Relaxed structures from a DFT study of interstitial H in amorphous In-Sn oxide (In:Sn = 9:1)

They can include metastable forms and reference structures, such as a clean host or a free molecule. Learned potentials proposed many of the starting structures, and made any amorphous part.

A periodic cell (HIn54O93Sn6, charge -1), relaxed in HSE06:
154
Lattice="12.6639 0 0 0 12.6639 0 0 0 12.6639" pbc="T T T"
O 11.216 6.209 0.07
O 0.446 4.371 0.24
In 10.848 4.163 0.263
O 11.583 2.128 0.424
O 8.729 3.694 0.487
In 7.15 5.17 0.524
O 3.352 2.74 0.663
In 3.932 4.853 0.732
O 11.207 11.534 0.698
In 1.23 2.405 0.766
O 1.572 0.339 0.965
In 10.239 0.662 1.128
O 6.124 2.039 1.198
In 5.62 8.31 1.35
O 5.474 6.24 1.358
In 10.614 7.751 1.406
O 7.564 9.226 1.362
O 1.708 10.334 1.597
O 2.279 5.997 1.797
In 1.892 8.219 1.828
In 7.33 11.411 1.819
In 0.209 11.821 1.943
O 8.404 0.598 2.044
In 0.255 5.394 2.202
O 8.996 6.764 2.334
O 12.497 7.431 2.341
O 3.909 8.968 2.257
In 4.406 1.995 2.376
O 11.072 4.389 2.436
In 3.457 11.134 2.38
O 5.418 11.849 2.478
Sn 7.556 2.353 2.591
O 7.253 4.453 2.567
O 4.363 4.135 2.728
O 1.036 3.383 2.761
O 11.461 0.677 2.882
O 10.412 9.173 2.951
O 3.307 0.541 3.326
In 8.337 8.558 3.347
In 9.239 4.987 3.367
In 5.71 5.714 3.467
O 6.27 7.792 3.487
In 11.829 2.586 3.59
In 2.647 4.689 3.71
O 7.804 10.598 3.681
O 9.056 2.874 3.814
O 6.083 1.801 3.878
O 0.706 11.566 3.921
O 1.443 8.548 4.139
In 11.929 8.561 4.2
O 3.7 6.711 4.323
O 1.029 5.739 4.539
O 3.973 10.606 4.456
In 4.702 8.63 4.633
In 5.317 12.346 4.555
In 2.346 1.214 5.074
O 0.285 1.556 5.139
O 3.09 3.266 5.136
O 10.961 6.979 5.166
In 1.889 10.41 5.247
O 11.247 3.627 5.274
O 5.722 4.827 5.292
O 8.677 5.368 5.312
In 11.984 12.202 5.297
O 8.636 8.564 5.463
Sn 2.126 7.181 5.556
In 8.461 10.734 5.607
In 5.617 2.8 5.711
O 12.348 9.971 5.774
O 4.395 1.064 5.867
In 12.074 5.439 5.948
O 6.799 12.01 5.972
O 9.972 12.135 5.968
In 9.278 3.433 6.153
O 2.92 8.883 6.315
O 2.117 12.159 6.307
Sn 9.312 6.901 6.484
O 5.49 7.917 6.465
O 7.427 2.715 6.778
In 5.478 5.904 7.038
O 3.114 6.055 6.985
O 0.575 7.269 6.996
In 12.504 2.396 7.088
In 2.856 3.943 7.095
O 0.68 4.414 7.191
O 12.258 0.225 7.328
O 10.387 5.155 7.339
O 2.158 2.032 7.549
O 10.341 2.122 7.479
O 7.72 10.206 7.633
In 3.502 0.293 7.745
O 7.578 6.612 7.697
In 12.145 9.07 7.676
O 4.556 11.131 7.705
O 5.009 3.918 7.766
O 10.275 8.102 7.815
Sn 10.271 0.135 7.944
Sn 6.466 11.878 7.956
In 6.567 8.513 8.129
O 5.501 0.912 8.301
In 3.301 9.522 8.278
O 10.879 10.796 8.254
O 1.231 10.034 8.518
In 1.536 6.203 8.585
O 8.401 0.083 8.742
In 6.566 2.585 8.694
In 9.331 9.634 8.93
In 0.408 11.899 9.004
O 12.505 2.859 9.228
O 2.541 4.458 9.187
In 11.159 4.561 9.209
O 4.975 8.976 9.319
O 2.222 0.187 9.486
O 5.486 6.242 9.577
O 2.474 7.807 9.616
In 2.006 2.43 9.681
O 11.269 0.125 9.818
O 7.606 3.997 9.775
O 7.935 8.368 9.832
In 7.761 6.126 9.861
O 6.493 11.38 9.902
O 9.823 5.984 9.961
O 0.009 5.967 10.065
O 11.879 8.957 10.146
In 4.454 4.535 10.173
O 4.088 2.512 10.263
O 6.912 1.523 10.77
In 4.38 7.667 10.81
In 1.354 9.247 10.787
O 9.182 10.706 10.78
Sn 7.998 12.388 10.841
In 11.7 1.757 10.943
O 10.463 3.463 10.908
In 11.011 7.264 10.932
O 3.109 10.424 11.026
O 0.461 11.176 11.12
In 8.473 2.83 11.286
O 1.125 1.706 11.404
In 5.13 10.913 11.386
In 11.131 10.597 11.52
O 3.172 5.513 11.587
In 2.218 12.361 11.674
O 9.383 0.907 11.758
In 1.188 5.977 11.851
O 7.685 6.671 11.927
In 7.957 8.861 11.931
In 5.11 1.919 11.982
O 5.804 9.008 12.007
O 5.595 4.156 12.074
O 4.254 -0.001 12.161
O 10.114 8.737 12.287
H 3.712 7.783 12.429
O 1.091 7.955 12.429
O 7.077 11.554 12.432

A periodic cell (HIn54O93Sn6, charge -1), relaxed in r2SCAN:
154
Lattice="12.6639 0 0 0 12.6639 0 0 0 12.6639" pbc="T T T"
O 11.284 6.224 0.056
O 0.515 4.363 0.207
In 10.893 4.175 0.257
O 11.591 2.126 0.51
O 8.755 3.709 0.537
In 7.184 5.211 0.549
O 3.38 2.725 0.639
In 3.991 4.819 0.728
O 11.216 11.54 0.68
In 1.252 2.386 0.792
O 1.618 0.32 0.97
In 10.231 0.645 1.173
O 6.149 2.031 1.182
O 7.435 9.227 1.304
O 5.477 6.231 1.377
In 10.642 7.754 1.383
In 5.527 8.312 1.418
O 1.736 10.325 1.514
O 2.327 6.002 1.752
In 1.935 8.235 1.844
In 7.274 11.436 1.806
In 0.232 11.794 1.921
O 8.407 0.585 2.097
In 0.309 5.412 2.202
O 8.956 6.765 2.226
O 12.533 7.467 2.318
In 4.437 1.972 2.386
O 11.112 4.432 2.43
In 3.409 11.191 2.418
O 3.878 8.965 2.502
O 5.375 11.922 2.477
Sn 7.584 2.369 2.591
O 7.26 4.459 2.596
O 4.392 4.112 2.738
O 1.054 3.384 2.763
O 10.382 9.182 2.915
O 11.452 0.607 2.966
O 3.263 0.583 3.325
In 9.266 5.022 3.332
In 8.302 8.56 3.302
In 5.72 5.715 3.511
O 6.275 7.787 3.511
In 11.804 2.597 3.566
In 2.681 4.685 3.731
O 7.736 10.593 3.663
O 9.148 2.881 3.772
O 6.109 1.809 3.887
O 0.814 11.605 3.9
O 1.446 8.566 4.162
In 11.926 8.572 4.171
O 3.707 6.67 4.338
O 1.034 5.741 4.518
O 3.963 10.688 4.519
In 4.682 8.674 4.646
In 5.351 12.349 4.574
In 2.341 1.21 5.097
O 0.291 1.583 5.108
O 10.935 6.951 5.072
O 3.131 3.269 5.166
In 11.95 12.256 5.178
O 11.283 3.621 5.299
O 5.717 4.828 5.339
O 8.65 5.371 5.264
In 1.892 10.429 5.313
O 8.644 8.578 5.427
Sn 2.145 7.195 5.562
In 8.476 10.747 5.578
In 5.585 2.799 5.722
O 12.298 10.025 5.703
O 4.388 1.05 5.877
In 12.084 5.466 5.941
O 9.944 12.206 5.913
O 6.854 12.07 5.971
In 9.286 3.452 6.128
Sn 9.305 6.9 6.442
O 5.507 7.921 6.448
O 2.938 8.893 6.366
O 2.073 12.178 6.394
O 7.443 2.7 6.726
O 3.118 6.058 7.016
O 0.551 7.272 6.953
In 12.498 2.417 7.064
In 2.875 3.95 7.131
In 5.473 5.907 7.09
O 0.677 4.455 7.241
O 12.217 0.26 7.279
O 10.375 5.168 7.317
O 2.131 2.058 7.537
O 10.319 2.179 7.529
O 7.593 6.579 7.647
In 12.135 9.089 7.601
O 7.751 10.23 7.616
O 4.589 11.143 7.655
In 3.518 0.319 7.771
O 5.013 3.874 7.82
O 10.306 8.079 7.77
Sn 10.246 0.161 7.911
Sn 6.484 11.898 7.95
In 6.608 8.52 8.092
O 10.858 10.817 8.175
O 5.505 0.939 8.304
In 3.322 9.621 8.377
O 1.182 10.031 8.442
In 1.507 6.197 8.567
O 8.377 0.155 8.743
In 6.68 2.545 8.665
In 9.368 9.628 8.901
In 0.42 11.918 8.917
O 12.481 2.82 9.234
In 11.145 4.512 9.192
O 2.547 4.482 9.276
O 5.045 8.946 9.354
O 2.184 0.253 9.464
O 5.51 6.178 9.476
O 2.463 7.791 9.607
In 1.95 2.452 9.697
O 8.038 8.291 9.735
O 11.265 0.057 9.829
O 7.676 3.981 9.752
In 7.792 6.107 9.806
O 6.452 11.41 9.895
O 9.85 5.937 9.993
O 0.02 5.961 10.077
O 11.863 8.995 10.112
In 4.526 4.449 10.156
O 4.014 2.457 10.338
O 3.08 10.486 10.541
In 4.318 7.534 10.711
In 1.337 9.267 10.745
O 6.904 1.541 10.773
O 9.162 10.715 10.761
O 10.472 3.438 10.939
In 11.048 7.266 10.895
Sn 7.954 12.384 10.86
In 11.661 1.702 10.981
O 0.49 11.195 11.113
In 8.461 2.837 11.336
In 5.07 10.696 11.333
O 1.084 1.692 11.431
H 6.466 9.359 11.415
In 11.133 10.692 11.447
O 3.358 5.773 11.593
In 2.215 12.382 11.617
O 9.394 0.899 11.776
In 1.257 5.986 11.838
O 7.623 6.683 11.874
In 8.059 8.833 11.895
In 5.105 1.795 11.99
O 5.638 4.138 12.056
O 4.232 12.509 12.151
O 10.15 8.749 12.265
O 1.222 7.97 12.403
O 4.465 8.793 12.352
O 6.989 11.656 12.458

A periodic cell (HIn54O93Sn6, charge -1), relaxed in HSE06:
154
Lattice="12.6639 0 0 0 12.6639 0 0 0 12.6639" pbc="T T T"
O 11.266 6.223 0.062
In 10.874 4.179 0.238
O 0.516 4.394 0.195
O 11.586 2.144 0.445
O 8.747 3.734 0.471
In 7.149 5.175 0.512
O 3.359 2.747 0.651
In 3.965 4.831 0.738
O 11.226 11.544 0.699
In 1.237 2.409 0.763
O 1.58 0.35 0.934
In 10.243 0.662 1.145
O 6.112 2.019 1.199
O 7.422 9.21 1.31
O 5.475 6.222 1.372
In 10.635 7.735 1.404
In 5.529 8.297 1.419
O 1.749 10.342 1.567
O 2.319 5.998 1.78
In 7.293 11.426 1.806
In 1.918 8.236 1.867
In 0.245 11.828 1.931
O 8.409 0.603 2.057
In 0.294 5.403 2.175
O 8.975 6.762 2.275
O 12.534 7.448 2.321
In 4.403 2.003 2.391
O 11.097 4.418 2.41
In 3.45 11.138 2.436
O 3.875 8.931 2.488
O 5.401 11.854 2.514
Sn 7.553 2.346 2.598
O 7.252 4.44 2.558
O 1.042 3.4 2.744
O 4.37 4.127 2.745
O 11.47 0.668 2.908
O 10.399 9.152 2.928
O 3.284 0.565 3.323
In 9.247 4.989 3.322
In 8.309 8.551 3.311
In 5.728 5.701 3.491
O 6.27 7.772 3.513
In 11.838 2.605 3.571
O 7.827 10.592 3.638
In 2.666 4.717 3.733
O 9.087 2.88 3.784
O 6.086 1.809 3.888
O 0.756 11.588 3.912
O 1.44 8.564 4.173
In 11.932 8.569 4.181
O 3.695 6.678 4.365
O 1.036 5.758 4.541
O 3.969 10.65 4.521
In 5.318 12.355 4.583
In 4.68 8.639 4.651
In 2.344 1.224 5.08
O 0.29 1.575 5.121
O 3.083 3.281 5.149
O 10.97 6.984 5.138
In 11.967 12.237 5.233
O 11.273 3.635 5.269
O 5.725 4.825 5.317
O 8.7 5.373 5.265
In 1.892 10.426 5.301
O 8.638 8.57 5.434
Sn 2.134 7.202 5.585
In 8.464 10.737 5.579
In 5.612 2.804 5.726
O 12.318 10.008 5.723
O 4.387 1.078 5.868
In 12.087 5.454 5.942
O 9.962 12.151 5.939
O 6.82 12.024 5.966
In 9.295 3.452 6.126
O 2.105 12.187 6.344
O 2.919 8.9 6.381
Sn 9.321 6.906 6.45
O 5.506 7.907 6.453
O 7.45 2.723 6.745
O 3.113 6.056 7.019
O 0.565 7.27 6.986
In 12.502 2.405 7.07
In 2.867 3.956 7.113
In 5.473 5.9 7.068
O 0.68 4.441 7.225
O 12.234 0.241 7.29
O 10.392 5.163 7.325
O 2.151 2.064 7.542
O 10.336 2.141 7.472
O 7.597 6.573 7.641
In 12.136 9.085 7.603
O 7.736 10.222 7.622
O 4.574 11.162 7.687
In 3.513 0.325 7.756
O 5.008 3.881 7.781
O 10.302 8.101 7.781
Sn 10.257 0.148 7.92
Sn 6.48 11.894 7.955
In 6.612 8.505 8.091
O 10.88 10.809 8.223
O 5.516 0.942 8.275
In 3.309 9.633 8.387
O 1.168 10.027 8.467
In 1.524 6.202 8.575
O 8.393 0.114 8.739
In 6.645 2.564 8.667
In 9.354 9.645 8.909
In 0.397 11.903 8.953
O 12.492 2.849 9.215
In 11.172 4.544 9.193
O 2.551 4.484 9.267
O 5.034 8.933 9.319
O 2.173 0.247 9.45
O 5.503 6.171 9.486
O 2.458 7.792 9.632
In 1.971 2.454 9.675
O 8.045 8.28 9.723
O 11.271 0.113 9.803
O 7.645 3.981 9.762
In 7.8 6.101 9.795
O 6.447 11.427 9.898
O 9.857 5.948 9.986
O 0.032 5.975 10.081
In 4.505 4.473 10.176
O 11.879 8.985 10.198
O 4.034 2.479 10.328
O 3.081 10.481 10.562
In 4.324 7.551 10.701
O 6.91 1.536 10.77
In 1.341 9.274 10.765
O 9.187 10.725 10.764
In 11.687 1.736 10.947
O 10.476 3.448 10.907
In 11.033 7.263 10.915
Sn 7.956 12.373 10.865
O 0.477 11.203 11.123
In 8.482 2.82 11.299
In 5.073 10.721 11.34
O 1.102 1.723 11.403
H 6.512 9.403 11.363
In 11.131 10.645 11.503
O 3.353 5.791 11.602
In 2.208 12.4 11.604
O 9.382 0.894 11.767
In 1.262 6.01 11.83
O 7.614 6.656 11.864
In 8.038 8.788 11.904
In 5.109 1.807 11.985
O 5.597 4.131 12.07
O 4.222 12.534 12.122
O 10.117 8.726 12.294
O 4.535 8.803 12.329
O 1.259 7.978 12.425
O 6.986 11.665 12.465

A periodic cell (HIn54O93Sn6, charge -1), relaxed in r2SCAN:
154
Lattice="12.6639 0 0 0 12.6639 0 0 0 12.6639" pbc="T T T"
O 11.348 6.241 0.071
In 10.895 4.176 0.227
O 0.538 4.319 0.166
H 2.933 9.994 0.252
O 3.465 10.801 0.275
O 11.586 2.103 0.522
O 8.746 3.712 0.466
O 3.361 2.729 0.61
In 7.205 5.204 0.58
In 3.945 4.834 0.74
O 11.343 11.601 0.722
In 1.249 2.37 0.881
O 6.164 2.033 1.137
In 10.223 0.61 1.206
O 5.461 6.194 1.387
In 10.525 7.708 1.407
In 5.542 8.255 1.425
O 7.452 9.178 1.364
O 2.25 6.016 1.709
In 7.238 11.357 1.814
O 8.353 0.473 2.029
In 1.806 8.23 1.951
O 1.491 10.335 1.952
In 0.386 12.119 1.969
In 0.271 5.396 2.215
O 8.922 6.69 2.327
O 12.438 7.451 2.342
In 4.475 1.922 2.369
O 11.084 4.448 2.353
O 3.837 8.894 2.371
In 3.449 11.124 2.395
Sn 7.599 2.323 2.519
O 5.377 12.036 2.468
O 7.266 4.417 2.614
O 4.342 4.079 2.737
O 0.999 3.396 2.801
O 10.265 9.166 2.937
O 2.978 0.641 2.952
O 11.391 0.612 3.052
In 9.3 4.936 3.446
In 8.247 8.501 3.379
In 5.712 5.643 3.51
O 6.233 7.733 3.51
In 11.676 2.636 3.584
O 9.226 2.77 3.55
In 2.64 4.616 3.773
O 7.547 10.549 3.753
O 6.143 1.79 3.854
O 0.908 11.941 4.039
In 11.856 8.586 4.139
O 1.391 8.542 4.19
O 3.658 6.649 4.322
O 1.007 5.721 4.536
O 3.994 10.648 4.457
In 4.652 8.616 4.638
In 5.494 12.236 4.577
In 2.227 1.092 4.907
O 10.987 3.89 5.08
O 0.197 1.751 5.191
O 3.03 3.179 5.186
O 10.931 7.006 5.165
In 1.855 10.447 5.243
In 11.878 12.355 5.171
O 5.646 4.756 5.331
O 8.565 5.393 5.337
O 8.617 8.582 5.487
Sn 2.117 7.173 5.573
O 12.262 10.081 5.611
In 8.507 10.748 5.591
O 4.342 0.971 5.678
In 5.6 2.714 5.712
O 9.918 12.249 5.946
In 12.066 5.45 5.955
O 6.954 12.143 6.005
In 9.282 3.544 6.341
O 2.939 8.902 6.304
O 5.529 7.858 6.399
O 2.083 12.162 6.388
Sn 9.307 6.909 6.486
O 7.441 2.719 6.788
O 3.083 6.029 7.013
O 0.537 7.262 6.969
In 2.871 3.926 7.141
In 5.491 5.873 7.073
In 12.64 2.333 7.238
O 12.239 0.222 7.289
O 0.592 4.425 7.308
O 10.38 5.18 7.393
In 12.091 9.098 7.492
O 2.17 2.058 7.634
O 10.431 2.214 7.579
O 7.801 10.238 7.623
O 4.649 11.148 7.567
In 3.53 0.316 7.663
O 7.625 6.61 7.709
O 4.99 3.877 7.786
O 10.289 8.08 7.848
Sn 10.269 0.169 7.943
In 6.657 8.528 8.005
Sn 6.521 11.904 7.955
O 5.506 0.95 8.186
O 10.869 10.804 8.163
In 3.351 9.634 8.286
O 1.143 9.963 8.409
In 1.493 6.184 8.589
In 6.566 2.59 8.715
O 8.408 0.14 8.76
In 0.401 11.854 8.928
In 9.384 9.64 8.979
In 11.236 4.511 9.244
O 5.082 8.934 9.203
O 2.517 4.482 9.31
O 2.203 0.186 9.394
O 12.615 2.781 9.399
O 5.541 6.186 9.438
O 2.503 7.767 9.558
O 11.295 0.068 9.832
In 2.05 2.388 9.805
O 7.646 3.998 9.762
In 7.785 6.132 9.868
O 7.944 8.385 9.855
O 6.516 11.347 9.881
O 9.839 5.887 10.043
O 0.024 6.013 10.126
O 4.133 2.543 10.21
In 4.474 4.561 10.168
O 11.817 9.004 10.207
O 3.163 10.341 10.395
In 4.384 7.601 10.615
In 1.302 9.205 10.61
O 6.949 1.512 10.75
O 9.239 10.737 10.786
O 10.527 3.382 10.92
In 10.971 7.272 10.934
Sn 7.997 12.358 10.858
In 11.746 1.638 11.056
O 0.56 11.147 11.117
In 8.516 2.819 11.273
In 5.084 10.806 11.325
In 2.393 12.225 11.441
O 1.221 1.454 11.595
O 3.395 5.906 11.614
In 11.177 10.613 11.591
O 4.372 0.103 11.713
O 9.38 0.867 11.815
In 5.157 1.98 11.938
In 1.259 6.046 11.923
O 7.667 6.701 11.934
In 7.88 8.898 11.936
O 5.476 8.768 12.012
O 5.608 4.185 12.057
O 10.048 8.735 12.314
O 1.404 8.072 12.413
O 7.072 11.284 12.378

A periodic cell (HIn54O93Sn6, charge -1), relaxed in HSE06:
154
Lattice="12.6639 0 0 0 12.6639 0 0 0 12.6639" pbc="T T T"
O 0.554 4.32 0.149
O 11.318 6.208 0.07
In 10.859 4.155 0.212
H 2.937 10.042 0.26
O 3.468 10.843 0.273
O 8.721 3.717 0.422
O 11.55 2.114 0.462
In 7.154 5.159 0.545
O 3.334 2.736 0.651
In 3.909 4.846 0.754
O 11.363 11.6 0.758
In 1.224 2.285 0.883
In 10.249 0.61 1.207
O 6.116 2.019 1.166
O 7.441 9.144 1.333
O 5.452 6.195 1.376
In 10.539 7.667 1.42
In 5.543 8.25 1.416
O 2.261 6.003 1.753
In 7.299 11.34 1.809
In 0.48 12.203 1.934
O 8.358 0.51 1.978
In 1.8 8.237 1.95
O 1.522 10.351 1.972
In 0.26 5.367 2.119
O 11.066 4.421 2.33
O 12.463 7.408 2.331
O 3.833 8.872 2.328
In 4.434 2.017 2.397
O 8.945 6.679 2.36
In 3.495 11.08 2.396
Sn 7.565 2.309 2.533
O 5.451 11.879 2.522
O 7.24 4.412 2.578
O 0.988 3.431 2.79
O 4.317 4.13 2.756
O 10.315 9.104 2.929
O 11.366 0.671 3.067
O 3.213 0.574 3.156
In 9.28 4.91 3.432
In 8.283 8.48 3.377
In 5.716 5.662 3.494
O 6.234 7.748 3.504
In 11.725 2.66 3.59
O 9.142 2.787 3.605
O 7.789 10.527 3.669
In 2.603 4.669 3.765
O 6.111 1.81 3.864
O 0.895 11.974 4.031
In 11.886 8.568 4.134
O 1.395 8.55 4.191
O 3.659 6.685 4.355
O 3.986 10.607 4.466
O 1.02 5.759 4.585
In 5.362 12.318 4.577
In 4.658 8.605 4.652
In 2.234 1.124 4.955
O 10.993 3.908 5.051
In 11.863 12.378 5.136
O 0.211 1.768 5.201
O 2.986 3.217 5.162
O 10.969 7.044 5.232
In 1.85 10.469 5.214
O 5.678 4.794 5.319
O 8.614 5.402 5.339
O 8.609 8.564 5.493
Sn 2.114 7.199 5.595
O 12.278 10.079 5.594
In 8.485 10.736 5.583
In 5.635 2.767 5.722
O 4.365 1.061 5.773
In 12.072 5.447 5.952
O 6.854 12.03 5.969
O 9.922 12.201 5.95
In 9.297 3.545 6.312
O 2.909 8.924 6.326
O 5.534 7.858 6.405
O 2.147 12.172 6.357
Sn 9.319 6.919 6.497
O 7.457 2.739 6.798
O 3.086 6.034 7.019
O 0.553 7.276 6.996
In 2.854 3.934 7.119
In 5.454 5.885 7.068
In 12.631 2.326 7.24
O 12.247 0.205 7.256
O 0.599 4.424 7.289
O 10.392 5.168 7.393
O 10.431 2.182 7.508
In 12.09 9.107 7.456
O 2.167 2.071 7.635
O 7.802 10.227 7.628
O 4.626 11.168 7.632
In 3.541 0.332 7.691
O 4.984 3.871 7.743
O 7.631 6.618 7.716
Sn 10.278 0.157 7.918
O 10.292 8.104 7.856
In 6.663 8.522 8.007
Sn 6.517 11.886 7.955
O 5.536 0.931 8.234
O 10.896 10.798 8.193
In 3.328 9.649 8.297
O 1.117 9.956 8.436
In 1.498 6.189 8.584
O 8.424 0.096 8.743
In 6.558 2.596 8.708
In 0.367 11.843 8.931
In 9.385 9.657 8.989
In 11.235 4.538 9.242
O 5.054 8.89 9.156
O 2.516 4.489 9.301
O 2.174 0.18 9.368
O 12.599 2.823 9.37
O 5.524 6.162 9.443
O 2.481 7.755 9.599
O 11.303 0.138 9.771
In 2.04 2.404 9.781
O 7.615 3.984 9.785
In 7.783 6.116 9.851
O 7.95 8.388 9.863
O 6.53 11.324 9.884
O 9.837 5.912 10.024
O 0.021 6.013 10.116
O 4.117 2.558 10.226
In 4.453 4.563 10.189
O 11.829 8.995 10.312
O 3.163 10.332 10.408
In 4.378 7.604 10.6
In 1.299 9.213 10.635
O 6.951 1.492 10.762
O 9.28 10.742 10.794
O 10.508 3.394 10.891
Sn 8.007 12.337 10.855
In 11.749 1.669 11.018
In 10.961 7.263 10.954
O 0.548 11.158 11.121
In 8.521 2.783 11.258
In 5.088 10.825 11.338
In 2.377 12.241 11.407
O 1.215 1.489 11.531
O 3.389 5.903 11.62
O 4.35 0.113 11.664
In 11.176 10.566 11.671
O 9.381 0.848 11.797
In 5.152 1.968 11.942
In 1.263 6.036 11.876
O 7.63 6.657 11.91
In 7.866 8.831 11.938
O 5.455 8.768 11.997
O 5.557 4.164 12.079
O 10.02 8.695 12.343
O 1.394 8.043 12.421
O 7.075 11.298 12.381

A periodic cell (In54O93Sn6), relaxed in r2SCAN:
153
Lattice="12.6639 0 0 0 12.6639 0 0 0 12.6639" pbc="T T T"
O 0.526 4.373 0.148
O 11.297 6.27 0.078
In 10.864 4.216 0.211
O 3.468 10.939 0.281
O 8.731 3.693 0.427
O 11.639 2.137 0.533
In 7.161 5.176 0.495
O 3.363 2.759 0.592
O 11.199 11.623 0.571
In 3.946 4.854 0.761
In 1.27 2.495 0.856
In 10.202 0.679 1.143
O 6.152 2.119 1.126
O 7.438 9.236 1.335
O 5.469 6.221 1.366
In 10.705 7.874 1.391
In 5.508 8.295 1.375
O 2.283 5.945 1.798
In 7.19 11.467 1.818
In 1.821 8.215 1.895
O 1.358 10.261 1.856
O 8.335 0.562 1.977
In 0.266 5.36 2.215
O 11.072 4.435 2.337
In 3.299 11.16 2.289
In 12.253 11.206 2.315
In 4.489 1.89 2.377
O 12.493 7.39 2.398
O 3.811 8.883 2.367
Sn 7.615 2.408 2.485
O 9.194 6.952 2.507
O 5.321 12.118 2.517
O 7.363 4.549 2.565
O 4.375 4.067 2.739
O 2.837 0.72 2.835
O 0.946 3.318 2.782
O 10.869 9.581 2.816
O 11.304 0.511 2.982
In 8.172 8.566 3.354
O 9.24 2.819 3.527
In 9.368 5.022 3.455
In 5.739 5.663 3.482
O 6.207 7.777 3.459
In 11.584 2.538 3.571
In 2.671 4.675 3.747
O 7.705 10.607 3.681
O 6.177 1.866 3.829
O 0.745 11.762 3.998
O 1.436 8.536 4.206
O 3.662 6.634 4.347
In 11.946 8.514 4.255
O 3.899 10.668 4.382
O 1.005 5.715 4.566
In 4.578 8.624 4.571
In 5.386 12.23 4.608
In 2.168 1.178 4.797
O 10.996 3.845 5.088
O 10.933 6.945 5.137
O 0.114 1.671 5.202
O 2.84 3.227 5.175
O 5.657 4.744 5.282
O 8.567 5.401 5.323
In 1.85 10.436 5.273
In 11.936 12.285 5.343
O 8.732 8.642 5.402
O 4.291 1.059 5.592
Sn 2.118 7.168 5.6
In 8.519 10.805 5.587
In 5.685 2.708 5.718
O 12.29 10.015 5.758
In 12.075 5.404 5.961
O 6.897 12.122 5.978
O 9.94 12.275 6.013
O 5.569 7.836 6.271
O 2.958 8.898 6.316
O 2.035 12.254 6.265
In 9.297 3.55 6.367
Sn 9.313 6.92 6.457
O 7.471 2.728 6.842
In 5.476 5.874 7.014
O 3.077 6.02 7.034
O 0.525 7.249 6.985
In 2.866 3.919 7.147
In 12.659 2.308 7.272
O 12.245 0.214 7.408
O 0.536 4.4 7.383
O 10.377 5.183 7.384
O 4.584 11.188 7.496
In 3.485 0.349 7.602
O 7.744 10.234 7.573
O 2.168 2.064 7.664
O 10.455 2.228 7.67
O 4.977 3.88 7.705
O 7.623 6.612 7.659
In 12.094 9.075 7.656
O 10.244 8.09 7.834
In 6.629 8.499 7.923
Sn 10.262 0.17 8.023
Sn 6.465 11.896 7.954
O 5.487 0.975 8.073
O 10.82 10.809 8.242
In 3.324 9.678 8.297
O 1.177 10.006 8.417
In 1.483 6.177 8.592
In 6.476 2.613 8.748
O 8.385 0.109 8.766
In 9.285 9.644 8.939
In 0.439 11.858 9.019
O 5.048 8.893 9.074
In 11.253 4.482 9.223
O 2.233 0.179 9.435
O 2.494 4.479 9.353
O 5.541 6.208 9.416
O 0.02 2.705 9.465
O 2.458 7.731 9.623
O 7.618 4.02 9.752
In 7.793 6.142 9.831
O 7.896 8.363 9.825
O 11.287 0.002 9.947
In 2.118 2.339 9.852
O 6.451 11.341 9.881
O 9.845 5.87 10.025
O 4.217 2.61 10.139
O 12.656 5.98 10.1
O 11.867 8.967 10.129
In 4.448 4.639 10.184
O 3.201 10.269 10.411
In 4.391 7.674 10.582
O 6.941 1.544 10.712
In 1.351 9.203 10.722
O 9.122 10.698 10.787
Sn 7.933 12.373 10.848
O 10.561 3.376 10.917
In 10.969 7.269 10.919
In 11.789 1.629 11.097
O 0.565 11.127 11.129
In 8.541 2.825 11.208
In 11.135 10.679 11.409
O 4.376 0.214 11.471
In 5.052 10.882 11.472
In 2.427 12.154 11.538
O 3.41 5.959 11.646
O 1.263 1.389 11.721
O 9.359 0.885 11.771
In 1.272 6.021 11.822
In 5.162 2.017 11.923
O 7.717 6.695 11.926
In 7.9 8.879 11.918
O 5.579 4.212 12.042
O 5.536 8.786 11.971
O 10.094 8.778 12.28
O 1.265 7.986 12.444
O 7.002 11.424 12.412
